Relaxed point defects in Sr3Zn4As2O4 (I4/mmm)

Each is one defect in a periodic cell, named by the atoms that it adds and removes. Nearby atoms may have rearranged, and its site needn't be the most stable one. Unless it was free, the lattice is the bulk crystal's, which may come from another functional.

Zn in place of one O atom (As18O35Sr27Zn37, charge +2), relaxed in r2SCAN:
117
Lattice="12.2221 0 0 0 12.2221 0 6.111 6.111 12.8164" pbc="T T T"
Sr 2.036 6.112 0.026
Sr 10.189 6.104 0.025
Sr 2.044 10.189 0.029
Sr 10.18 10.193 0.028
Zn 12.205 2.047 1.09
O 4.116 2.052 1.732
O 8.099 2.059 1.733
O 10.272 3.946 1.695
O 1.982 3.98 1.712
O 6.101 4.09 1.693
O 4.045 6.091 1.732
O 8.19 6.062 1.732
O 6.13 8.12 1.69
O 2.062 8.154 1.706
O 10.152 8.151 1.709
O 4.085 10.181 1.726
O 8.149 10.198 1.724
O 6.112 12.225 1.69
O 2.058 12.275 1.725
O 10.178 12.297 1.718
O 12.218 6.181 1.822
Zn 4.091 8.143 1.817
Zn 8.144 8.141 1.815
O 12.218 10.148 1.814
Zn 4.089 4.091 1.893
Zn 8.126 4.082 1.888
Zn 12.222 8.161 1.91
Zn 4.109 12.2 1.879
Zn 8.119 12.203 1.877
Zn 12.234 4.259 2.095
Zn 12.233 12.077 2.076
Sr 2.156 2.02 3.349
Sr 6.107 2.042 3.277
Sr 6.114 6.111 3.27
Sr 2.083 6.166 3.327
Sr 10.141 6.156 3.326
Sr 2.094 10.145 3.314
Sr 6.116 10.164 3.268
Sr 10.13 10.152 3.314
Sr 10.062 2.023 3.359
As 12.224 12.221 4.841
As 4.084 4.075 4.876
As 8.125 4.081 4.879
As 12.224 4.07 4.85
As 4.075 8.144 4.887
As 8.138 8.152 4.884
As 12.217 8.152 4.891
As 4.098 12.21 4.884
As 8.117 12.215 4.886
Zn 6.102 4.085 6.42
Zn 10.161 4.065 6.385
Zn 14.281 4.061 6.385
Zn 4.088 6.103 6.408
Zn 8.127 6.113 6.406
Zn 12.226 6.096 6.387
Zn 6.105 8.149 6.387
Zn 10.176 8.157 6.408
Zn 14.251 8.153 6.415
Zn 4.093 10.178 6.417
Zn 8.12 10.189 6.418
Zn 12.222 10.205 6.377
Zn 6.106 12.213 6.435
Zn 10.16 12.233 6.382
Zn 14.281 12.227 6.378
Zn 12.226 14.249 6.383
Zn 4.095 14.252 6.42
Zn 8.116 14.261 6.422
As 6.108 6.137 7.943
As 10.186 6.089 7.908
As 14.258 6.083 7.915
As 10.192 10.218 7.91
As 14.253 10.215 7.914
As 6.107 14.262 7.948
As 10.174 14.259 7.906
As 14.269 14.256 7.909
As 6.108 10.155 7.959
Sr 8.229 8.15 9.411
Sr 12.22 8.148 9.442
Sr 16.22 8.15 9.418
Sr 12.219 12.278 9.508
Sr 12.219 16.246 9.503
Sr 8.09 12.205 9.567
Sr 16.352 12.207 9.567
Sr 8.086 16.323 9.566
Sr 16.357 16.32 9.566
Zn 10.216 6.071 10.829
Zn 14.227 6.068 10.825
Zn 10.214 10.227 10.831
Zn 14.226 10.228 10.83
O 12.222 6.048 11.037
O 8.146 6.225 11.009
O 16.294 6.216 11.009
O 10.29 8.147 10.985
O 14.152 8.146 10.979
O 8.154 10.077 11.004
O 16.283 10.085 11.004
O 12.221 10.244 11.036
Zn 10.156 14.265 10.957
Zn 14.285 14.263 10.956
O 10.134 12.246 11.096
O 14.305 12.253 11.094
Zn 6.113 14.266 11.064
O 8.072 14.26 11.109
O 12.215 14.263 11.072
O 16.377 14.26 11.111
O 10.13 16.28 11.09
O 14.31 16.271 11.088
Zn 6.111 6.177 11.19
Zn 6.11 10.124 11.167
O 6.113 12.13 11.227
O 6.114 16.391 11.233
O 6.099 8.168 11.956
Sr 8.582 8.142 12.678
Sr 15.847 8.142 12.673
Sr 12.215 8.155 12.767
Sr 12.222 12.21 12.787
Sr 12.224 16.297 12.787

Zn in place of one O atom (As18O35Sr27Zn37, charge +4), relaxed in r2SCAN:
117
Lattice="12.2221 0 0 0 12.2221 0 6.111 6.111 12.8164" pbc="T T T"
Sr 2.057 6.159 -0.001
Sr 1.998 10.214 0.004
Sr 10.197 10.243 0.013
Zn 12.031 1.58 0.894
O 11.112 3.176 1.516
O 10.405 12.482 1.602
O 1.313 12.809 1.561
O 4.055 1.849 1.733
O 2.121 4.009 1.743
O 5.968 4.018 1.682
O 8.293 5.851 1.7
O 4.114 6.178 1.733
O 10.072 8.11 1.722
O 2.106 8.163 1.734
O 6.199 8.184 1.685
O 3.99 10.312 1.737
O 6.248 12.239 1.678
O 8.167 2.134 1.766
O 12.161 6.179 1.8
Zn 4.116 8.174 1.818
Zn 8.146 8.219 1.783
O 8.269 10.294 1.757
Zn 7.92 4.028 1.948
Zn 4.069 4.149 1.938
Zn 12.238 8.119 1.943
O 12.227 10.05 1.857
Zn 4.287 12.19 1.879
Zn 8.218 12.266 1.921
Zn 12.465 4.307 2.123
Zn 12.104 11.857 2.464
Sr 6.084 2.008 3.305
Sr 6.119 6.152 3.279
Sr 6.184 10.195 3.29
Sr 2.175 2.016 3.373
Sr 10.097 2.056 3.416
Sr 2.156 6.222 3.364
Sr 10.134 6.199 3.375
Sr 2.115 10.037 3.407
Sr 10.084 10.009 3.417
As 8.123 4.086 4.845
As 12.248 4.083 4.806
As 4.106 4.093 4.857
As 8.127 8.129 4.9
As 12.222 8.125 4.902
As 4.109 8.154 4.898
As 4.093 12.193 4.85
As 8.139 12.215 4.857
As 12.213 12.199 4.897
Zn 6.1 4.085 6.414
Zn 10.171 4.074 6.364
Zn 14.286 4.073 6.368
Zn 4.094 6.106 6.426
Zn 8.117 6.091 6.419
Zn 12.225 6.085 6.386
Zn 6.112 8.144 6.435
Zn 10.169 8.124 6.435
Zn 14.268 8.129 6.43
Zn 4.099 10.183 6.422
Zn 8.112 10.182 6.418
Zn 12.195 10.156 6.413
Zn 6.107 12.226 6.406
Zn 10.139 12.229 6.397
Zn 14.302 12.224 6.388
Zn 4.09 14.255 6.388
Zn 8.119 14.275 6.389
Zn 12.224 14.299 6.376
As 10.181 6.071 7.895
As 14.248 6.076 7.904
As 6.108 10.182 7.94
As 10.164 10.212 7.907
As 14.244 10.215 7.895
As 6.104 14.266 7.91
As 10.174 14.269 7.869
As 14.26 14.261 7.869
As 6.106 6.121 7.956
Sr 12.181 8.158 9.416
Sr 16.23 8.151 9.412
Sr 8.191 8.148 9.451
Sr 16.345 12.226 9.538
Sr 12.203 12.296 9.487
Sr 12.194 16.25 9.499
Sr 8.071 12.225 9.559
Sr 8.106 16.315 9.561
Sr 16.325 16.317 9.559
Zn 14.201 6.083 10.785
Zn 10.198 10.246 10.808
Zn 14.199 10.254 10.762
Zn 10.192 6.083 10.868
O 14.109 8.179 10.906
O 12.192 6.077 11.033
O 8.185 6.191 11.023
O 16.224 6.199 10.996
O 10.259 8.191 10.986
O 8.107 10.122 11.019
O 16.279 10.125 10.998
O 12.203 10.27 11.029
Zn 10.159 14.273 10.987
Zn 14.27 14.274 10.95
Zn 6.095 6.158 11.103
O 10.12 12.259 11.087
O 14.296 12.264 11.056
Zn 6.101 14.276 11.062
O 8.07 14.29 11.136
O 12.213 14.257 11.081
O 16.35 14.279 11.119
O 10.149 16.269 11.117
O 14.271 16.279 11.086
Zn 6.082 10.144 11.16
O 6.105 12.178 11.206
O 6.098 16.395 11.206
O 6.068 8.076 11.773
Sr 15.79 8.215 12.581
Sr 8.513 8.237 12.678
Sr 12.171 8.154 12.716
Sr 12.215 12.204 12.745
Sr 12.267 16.337 12.746
Sr 16.296 12.28 12.773

Zn in place of one O atom (As18O35Sr27Zn37, charge -2), loosely relaxed in r2SCAN:
117
Lattice="12.2221 0 0 0 12.2221 0 6.111 6.111 12.8164" pbc="T T T"
Zn 12.25 4.334 1.193
Zn 12.232 12.01 1.214
O 4.171 2.037 1.69
O 8.038 2.03 1.681
Zn 12.205 2.074 1.679
O 6.11 4.119 1.73
O 4.077 6.131 1.686
O 8.148 6.126 1.683
O 6.115 8.141 1.727
O 10.179 8.15 1.702
O 2.037 8.151 1.704
O 4.081 10.157 1.692
O 8.14 10.164 1.685
O 6.105 12.174 1.733
O 2.143 4.011 1.829
O 10.072 3.992 1.824
Zn 4.111 4.094 1.846
Zn 8.109 4.089 1.829
O 12.22 6.177 1.761
Zn 12.217 8.158 1.844
O 12.219 10.139 1.753
Zn 8.103 12.197 1.833
O 2.148 12.276 1.823
O 10.066 12.285 1.824
Zn 4.057 8.144 1.867
Zn 8.167 8.144 1.857
Zn 4.111 12.196 1.851
Sr 6.111 2.034 3.275
Sr 10.211 6.041 3.254
Sr 2.008 6.057 3.259
Sr 6.115 6.129 3.264
Sr 2.009 10.239 3.258
Sr 6.113 10.156 3.266
Sr 10.207 10.247 3.255
Sr 2.221 2.031 3.418
Sr 9.987 2.029 3.425
As 4.048 8.145 4.83
As 8.18 8.145 4.828
As 12.213 4.032 4.899
As 4.091 4.082 4.902
As 8.119 4.076 4.916
As 12.228 8.149 4.871
As 4.092 12.204 4.911
As 8.117 12.208 4.92
As 12.213 12.254 4.907
Zn 6.119 8.137 6.336
Zn 6.102 4.087 6.432
Zn 10.187 4.069 6.44
Zn 14.246 4.08 6.43
Zn 4.079 6.142 6.388
Zn 8.15 6.139 6.39
Zn 12.225 6.084 6.392
Zn 10.212 8.147 6.385
Zn 14.237 8.15 6.39
Zn 4.083 10.155 6.394
Zn 8.15 10.155 6.392
Zn 12.222 10.213 6.393
Zn 6.106 12.2 6.442
Zn 10.187 12.211 6.441
Zn 14.248 12.215 6.44
Zn 4.103 14.256 6.443
Zn 8.118 14.258 6.455
Zn 12.214 14.258 6.457
As 6.111 6.133 7.883
As 10.177 6.116 7.928
As 14.272 6.123 7.927
As 6.114 10.152 7.889
As 10.177 10.17 7.93
As 14.272 10.166 7.928
As 6.104 14.256 7.96
As 10.152 14.256 7.972
As 14.292 14.261 7.961
Sr 8.078 8.15 9.549
Sr 12.221 8.146 9.498
Sr 16.371 8.15 9.548
Sr 12.222 12.236 9.51
Sr 12.223 16.284 9.51
Sr 8.092 12.154 9.564
Sr 16.354 12.161 9.561
Sr 8.083 16.358 9.568
Sr 16.36 16.35 9.565
Zn 10.208 6.098 10.902
Zn 14.238 6.098 10.9
O 6.114 8.159 10.948
Zn 10.218 10.197 10.923
Zn 14.232 10.198 10.921
Zn 10.18 14.261 10.895
Zn 14.263 14.26 10.899
Zn 6.113 14.251 10.977
O 8.233 6.122 11.09
O 12.225 6.083 11.069
O 16.212 6.12 11.088
O 10.253 8.145 11.07
O 14.194 8.146 11.063
O 8.25 10.179 11.099
O 12.224 10.208 11.077
O 16.198 10.179 11.097
O 10.209 12.243 11.066
O 14.239 12.244 11.063
O 6.112 12.253 11.074
O 8.172 14.255 11.111
O 12.222 14.263 11.067
O 16.274 14.253 11.113
O 6.11 16.245 11.086
O 10.2 16.279 11.066
O 14.246 16.277 11.063
Zn 6.111 6.22 11.57
Zn 6.112 10.093 11.565
Sr 16.029 8.145 12.75
Sr 8.406 8.145 12.752
Sr 12.217 8.141 12.786
Sr 8.228 12.271 12.77
Sr 12.223 12.26 12.788
Sr 16.228 12.262 12.771
Sr 8.211 16.259 12.777
Sr 12.22 16.26 12.786
Sr 16.238 16.261 12.775

Zn in place of one O atom (As18O35Sr27Zn37, charge -4), loosely relaxed in r2SCAN:
117
Lattice="12.2221 0 0 0 12.2221 0 6.111 6.111 12.8164" pbc="T T T"
Zn 12.22 4.315 1.199
Zn 12.343 12.014 1.187
Zn 4.068 12.168 1.219
O 4.161 2.135 1.737
O 8.043 2.053 1.671
O 6.125 4.157 1.723
O 4.071 6.132 1.696
O 8.17 6.142 1.68
O 2.013 8.119 1.683
O 6.128 8.13 1.713
O 10.191 8.162 1.703
O 12.228 10.148 1.746
O 8.154 10.158 1.67
Zn 12.218 2.051 1.76
O 2.106 4.042 1.817
O 10.068 4.002 1.841
Zn 8.103 4.089 1.818
O 12.195 6.17 1.766
Zn 8.166 8.164 1.829
Zn 12.22 8.163 1.848
O 4.063 10.083 1.756
O 6.151 12.181 1.797
Zn 8.104 12.2 1.839
O 10.055 12.299 1.827
Zn 4.105 4.115 1.857
Zn 4.054 8.127 1.871
O 2.089 12.302 1.902
Sr 6.071 1.99 3.242
Sr 6.058 10.204 3.241
Sr 2.053 10.28 3.243
Sr 10.216 10.265 3.24
Sr 1.987 6.053 3.255
Sr 6.128 6.137 3.26
Sr 10.202 6.051 3.251
Sr 2.294 1.992 3.401
Sr 9.959 2.029 3.422
As 4.047 8.144 4.84
As 8.168 8.157 4.811
As 12.232 4.011 4.865
As 4.1 4.083 4.922
As 8.102 4.067 4.9
As 12.229 8.156 4.852
As 8.113 12.202 4.929
As 12.22 12.242 4.925
As 4.095 12.206 4.973
Zn 6.117 8.137 6.337
Zn 6.105 4.091 6.437
Zn 10.203 4.077 6.386
Zn 14.244 4.082 6.425
Zn 4.08 6.145 6.392
Zn 8.148 6.135 6.372
Zn 12.22 6.077 6.366
Zn 10.203 8.139 6.36
Zn 14.234 8.146 6.386
Zn 4.075 10.155 6.424
Zn 8.149 10.153 6.392
Zn 12.216 10.199 6.405
Zn 10.187 12.204 6.44
Zn 8.119 14.255 6.449
Zn 12.214 14.254 6.449
Zn 6.111 12.206 6.469
Zn 14.251 12.214 6.465
Zn 4.094 14.259 6.478
As 6.115 6.136 7.884
As 10.174 6.115 7.872
As 14.27 6.123 7.911
As 6.121 10.143 7.904
As 10.172 10.158 7.929
As 14.255 10.151 7.946
As 10.152 14.259 7.95
As 6.114 14.27 7.977
As 14.271 14.274 7.978
Sr 12.176 8.085 9.539
Sr 12.232 12.23 9.516
Sr 12.174 16.335 9.54
Sr 8.121 8.114 9.563
Sr 16.369 8.151 9.557
Sr 8.088 12.148 9.559
Sr 16.341 12.163 9.563
Sr 16.366 16.347 9.575
Sr 8.135 16.39 9.567
Zn 14.255 6.097 10.907
O 6.107 8.182 10.941
Zn 10.215 10.201 10.91
Zn 14.228 10.186 10.933
Zn 10.186 14.241 10.887
Zn 14.259 14.269 10.91
O 8.155 6.123 10.988
O 12.286 6.086 11.011
O 10.23 8.218 11.034
Zn 6.12 14.245 10.959
O 10.185 16.215 11.017
O 16.227 6.117 11.073
O 14.214 8.151 11.082
O 8.223 10.209 11.103
O 12.242 10.219 11.085
O 16.198 10.19 11.092
O 10.216 12.23 11.057
O 14.246 12.247 11.061
O 6.097 12.254 11.058
O 8.171 14.215 11.11
O 16.274 14.248 11.107
O 12.23 14.252 11.072
O 6.116 16.216 11.086
O 14.263 16.268 11.081
Zn 10.174 6.059 11.566
Zn 6.17 6.235 11.557
Zn 6.108 10.097 11.567
Sr 12.196 8.122 12.79
Sr 16.056 8.138 12.762
Sr 8.405 8.204 12.754
Sr 8.204 12.252 12.772
Sr 12.239 12.255 12.786
Sr 16.236 12.27 12.77
Sr 8.211 16.188 12.759
Sr 12.226 16.269 12.79
Sr 16.27 16.284 12.777

Zn in place of one O atom (As18O35Sr27Zn37, charge +3, atomic moments summing to 0.7 μB), relaxed in r2SCAN:
117
Lattice="12.2221 0 0 0 12.2221 0 6.111 6.111 12.8164" pbc="T T T"
Sr 2.004 6.066 0.039
Sr 10.224 6.06 0.04
Sr 2.056 10.175 0
Sr 10.159 10.162 0.003
Zn 12.225 2.424 1.018
O 10.691 3.624 1.55
O 1.55 3.621 1.558
O 4.1 2.105 1.748
O 8.124 2.137 1.742
O 6.102 4.129 1.689
O 6.094 8.029 1.698
O 2.099 8.183 1.719
O 10.13 8.17 1.724
O 4.117 10.208 1.709
O 8.099 10.175 1.715
O 2.064 12.282 1.712
O 6.126 12.279 1.685
O 10.128 12.275 1.713
O 3.903 5.965 1.77
O 8.304 5.978 1.768
Zn 8.127 8.137 1.836
Zn 4.086 8.159 1.817
O 12.216 10.198 1.771
Zn 4.149 4.057 1.927
Zn 8.054 4.073 1.92
O 12.227 6.263 1.889
Zn 12.219 8.224 1.912
Zn 4.122 12.207 1.887
Zn 8.103 12.195 1.886
Zn 12.213 12.173 1.864
Zn 12.226 4.438 2.463
Sr 6.115 2.04 3.297
Sr 6.096 6.103 3.303
Sr 2.074 10.21 3.293
Sr 6.11 10.168 3.274
Sr 10.138 10.198 3.298
Sr 2.143 1.99 3.362
Sr 10.064 2.001 3.356
Sr 2.102 6.304 3.423
Sr 10.119 6.3 3.426
As 12.215 12.252 4.829
As 4.068 4.087 4.855
As 8.139 4.097 4.855
As 12.222 4.11 4.914
As 4.082 8.188 4.888
As 8.123 8.182 4.888
As 12.22 8.22 4.909
As 4.103 12.22 4.87
As 8.111 12.225 4.875
Zn 6.1 4.079 6.393
Zn 10.146 4.067 6.396
Zn 14.299 4.062 6.402
Zn 4.093 6.134 6.393
Zn 8.128 6.134 6.398
Zn 12.232 6.163 6.411
Zn 6.099 8.159 6.407
Zn 10.174 8.177 6.426
Zn 14.263 8.18 6.431
Zn 4.099 10.216 6.423
Zn 8.126 10.212 6.418
Zn 12.23 10.239 6.402
Zn 6.109 12.213 6.436
Zn 10.162 12.232 6.38
Zn 14.273 12.228 6.373
Zn 12.229 14.23 6.398
Zn 4.095 14.255 6.406
Zn 8.122 14.273 6.402
As 6.112 6.121 7.919
As 10.187 6.09 7.9
As 14.266 6.088 7.904
As 10.19 10.223 7.915
As 14.263 10.226 7.92
As 6.11 14.261 7.926
As 10.173 14.262 7.896
As 14.277 14.254 7.902
As 6.117 10.162 7.956
Sr 8.222 8.145 9.418
Sr 12.223 8.146 9.439
Sr 16.232 8.149 9.422
Sr 12.223 12.27 9.513
Sr 12.225 16.224 9.499
Sr 8.097 12.199 9.58
Sr 16.352 12.196 9.582
Sr 8.084 16.293 9.55
Sr 16.36 16.293 9.554
Zn 10.221 6.05 10.79
Zn 14.226 6.052 10.79
Zn 10.209 10.214 10.837
Zn 14.237 10.213 10.845
O 12.227 6.029 11.028
O 8.131 6.182 10.977
O 16.31 6.185 10.98
O 10.292 8.11 10.968
O 14.156 8.126 10.971
O 8.181 10.075 11.007
O 16.276 10.077 11.009
O 12.215 10.224 11.033
Zn 10.159 14.249 10.98
Zn 14.287 14.242 10.98
O 10.148 12.244 11.122
O 14.297 12.23 11.126
O 8.076 14.235 11.129
O 16.368 14.228 11.13
Zn 6.112 14.255 11.081
O 12.228 14.255 11.086
O 10.133 16.263 11.076
O 14.316 16.261 11.075
Zn 6.11 6.151 11.158
Zn 6.114 10.111 11.159
O 6.116 12.113 11.237
O 6.108 16.352 11.216
O 6.113 8.17 11.895
Sr 8.573 8.044 12.658
Sr 15.874 8.048 12.663
Sr 12.223 8.156 12.74
Sr 12.214 12.184 12.766
Sr 12.226 16.303 12.766

Zn in place of one As atom (As17O36Sr27Zn37, charge +1), loosely relaxed in r2SCAN:
117
Lattice="12.2221 0 0 0 12.2221 0 6.111 6.111 12.8164" pbc="T T T"
Sr 6.11 6.114 0.009
O 8.134 2.05 1.698
O 4.089 2.053 1.699
O 12.223 2.069 1.673
O 2.05 4.09 1.7
O 6.117 4.08 1.718
O 10.178 4.087 1.7
O 4.082 6.111 1.717
O 8.144 6.112 1.717
O 12.221 6.11 1.742
O 2.053 8.128 1.698
O 6.117 8.142 1.716
O 10.174 8.132 1.696
O 12.223 10.139 1.656
O 4.092 10.173 1.699
O 8.132 10.179 1.697
O 2.082 12.22 1.658
O 6.112 12.224 1.741
O 10.152 12.22 1.669
Zn 4.086 4.084 1.804
Zn 8.145 4.084 1.804
Zn 12.226 4.075 1.786
Zn 4.087 8.141 1.806
Zn 8.144 8.144 1.804
Zn 12.225 8.141 1.772
Zn 4.08 12.222 1.775
Zn 8.148 12.224 1.783
Zn 12.232 12.211 2.122
Sr 6.111 2.042 3.25
Sr 2.066 2.06 3.192
Sr 10.156 2.061 3.193
Sr 2.042 6.108 3.248
Sr 10.179 6.109 3.249
Sr 2.065 10.152 3.187
Sr 6.113 10.179 3.247
Sr 10.159 10.153 3.186
Sr 6.113 6.109 3.262
Zn 12.23 12.213 4.688
As 12.213 3.971 4.913
As 4.068 4.071 4.873
As 8.146 4.07 4.875
As 4.072 8.145 4.868
As 8.148 8.149 4.87
As 12.219 8.252 4.899
As 3.973 12.217 4.904
As 8.258 12.223 4.911
Zn 6.103 4.082 6.394
Zn 10.167 4.082 6.402
Zn 14.263 4.078 6.391
Zn 4.082 6.103 6.392
Zn 8.145 6.11 6.389
Zn 6.111 8.144 6.389
Zn 14.274 8.141 6.386
Zn 10.166 8.151 6.395
Zn 4.083 10.165 6.392
Zn 8.153 10.171 6.392
Zn 4.08 14.271 6.393
Zn 8.145 14.269 6.405
Zn 12.216 6.11 6.469
Zn 12.222 10.222 6.524
Zn 6.114 12.217 6.471
Zn 10.27 12.237 6.516
Zn 14.216 12.226 6.525
Zn 12.209 14.167 6.508
As 6.111 6.114 7.914
As 10.183 6.115 7.928
As 14.262 6.112 7.926
As 6.113 10.181 7.927
As 14.261 10.182 7.95
As 6.109 14.26 7.931
As 10.182 10.192 7.959
As 10.173 14.273 7.973
As 14.258 14.267 7.956
Sr 8.143 8.146 9.551
Sr 12.22 8.141 9.573
Sr 16.302 8.146 9.551
Sr 8.137 12.225 9.572
Sr 12.221 12.224 9.601
Sr 16.303 12.223 9.572
Sr 8.139 16.309 9.551
Sr 12.219 16.308 9.571
Sr 16.302 16.305 9.551
Zn 6.111 6.115 10.938
Zn 10.181 6.112 10.995
Zn 14.26 6.112 10.982
Zn 6.108 10.186 10.988
Zn 10.176 10.181 10.997
Zn 14.261 10.18 10.998
Zn 6.107 14.264 10.991
Zn 10.175 14.268 10.982
Zn 14.261 14.266 10.985
O 8.142 6.114 11.067
O 12.222 6.113 11.112
O 16.299 6.113 11.069
O 6.111 8.149 11.07
O 10.18 8.145 11.085
O 14.262 8.146 11.082
O 8.141 10.183 11.081
O 12.219 10.182 11.11
O 16.295 10.182 11.084
O 6.108 12.222 11.113
O 10.18 12.223 11.11
O 14.261 12.221 11.108
O 8.138 14.263 11.085
O 12.219 14.263 11.109
O 16.297 14.263 11.082
O 6.11 16.304 11.066
O 10.181 16.304 11.088
O 14.261 16.301 11.078
Sr 8.12 8.122 12.801
Sr 16.323 8.121 12.801
Sr 12.223 8.156 12.813
Sr 8.155 12.222 12.81
Sr 16.288 12.222 12.811
Sr 8.122 16.32 12.797
Sr 12.222 16.289 12.809
Sr 16.322 16.324 12.798

Zn in place of one As atom (As17O36Sr27Zn37, charge +3), relaxed in r2SCAN:
117
Lattice="12.2221 0 0 0 12.2221 0 6.111 6.111 12.8164" pbc="T T T"
O 4.069 2.03 1.692
O 8.156 2.026 1.689
O 2.045 4.076 1.693
O 6.116 4.067 1.691
O 10.182 4.076 1.692
O 4.08 6.115 1.689
O 8.147 6.117 1.686
O 12.222 6.111 1.732
O 2.04 8.147 1.691
O 6.115 8.16 1.689
O 10.188 8.151 1.691
O 4.069 10.196 1.69
O 8.158 10.199 1.689
O 6.112 12.223 1.737
O 12.222 2.036 1.779
Zn 4.086 4.083 1.792
Zn 8.142 4.083 1.787
Zn 12.225 4.083 1.814
Zn 4.086 8.145 1.786
Zn 8.143 8.147 1.784
Zn 12.226 8.145 1.815
O 12.224 10.193 1.78
O 2.008 12.225 1.798
Zn 4.076 12.225 1.822
Zn 8.152 12.224 1.815
O 10.221 12.224 1.795
Zn 12.223 12.223 1.77
Sr 2.073 2.078 3.24
Sr 6.114 2.051 3.236
Sr 10.149 2.079 3.24
Sr 2.059 6.111 3.235
Sr 6.114 6.113 3.236
Sr 10.165 6.112 3.235
Sr 2.075 10.144 3.237
Sr 10.151 10.145 3.239
Sr 6.114 10.172 3.235
As 4.09 4.091 4.85
As 8.126 4.094 4.845
As 4.091 8.131 4.848
As 8.125 8.131 4.844
As 12.222 4.083 4.853
As 12.221 8.148 4.859
As 4.08 12.224 4.856
As 8.148 12.224 4.855
Zn 12.214 12.217 5.316
Zn 10.134 4.133 6.348
Zn 6.104 4.096 6.401
Zn 14.301 4.132 6.358
Zn 4.101 6.108 6.402
Zn 8.116 6.112 6.397
Zn 6.108 8.11 6.402
Zn 10.13 8.09 6.354
Zn 14.31 8.087 6.364
Zn 4.135 10.137 6.354
Zn 8.091 10.134 6.354
Zn 4.132 14.301 6.36
Zn 8.089 14.313 6.361
Zn 12.216 6.117 6.486
Zn 12.23 9.948 6.526
Zn 6.121 12.214 6.488
Zn 9.946 12.228 6.528
Zn 14.493 12.215 6.512
Zn 12.217 14.497 6.508
As 6.111 6.103 7.945
As 10.171 6.112 7.928
As 14.27 6.107 7.933
As 6.114 10.167 7.93
As 10.193 10.188 7.882
As 14.264 10.185 7.891
As 6.108 14.265 7.934
As 10.188 14.265 7.887
As 14.248 14.25 7.88
Sr 8.135 8.134 9.563
Sr 12.221 8.133 9.575
Sr 16.311 8.132 9.564
Sr 8.135 12.222 9.574
Sr 12.221 12.221 9.558
Sr 16.306 12.221 9.575
Sr 8.135 16.309 9.564
Sr 12.22 16.307 9.575
Sr 16.308 16.308 9.563
Zn 6.11 6.109 11.031
Zn 10.179 6.107 11.002
Zn 14.261 6.106 11.001
Zn 6.108 10.179 11.001
Zn 10.184 10.183 11.008
Zn 14.253 10.182 11.007
Zn 6.108 14.258 10.996
Zn 10.183 14.253 11.008
Zn 14.252 14.253 11.006
O 8.146 6.11 11.13
O 12.219 6.109 11.112
O 16.297 6.109 11.127
O 6.111 8.145 11.121
O 10.18 8.147 11.077
O 14.263 8.146 11.079
O 8.149 10.179 11.079
O 12.219 10.181 11.086
O 16.291 10.179 11.083
O 6.11 12.22 11.109
O 10.184 12.218 11.084
O 14.259 12.218 11.082
O 8.148 14.261 11.081
O 12.219 14.258 11.086
O 16.289 14.262 11.078
O 6.11 16.294 11.121
O 10.181 16.29 11.08
O 14.263 16.29 11.077
Sr 12.222 8.14 12.811
Sr 8.155 8.157 12.808
Sr 16.291 8.158 12.807
Sr 8.147 12.222 12.809
Sr 12.223 12.222 12.803
Sr 16.298 12.222 12.808
Sr 8.153 16.286 12.807
Sr 12.221 16.304 12.809
Sr 16.294 16.287 12.806
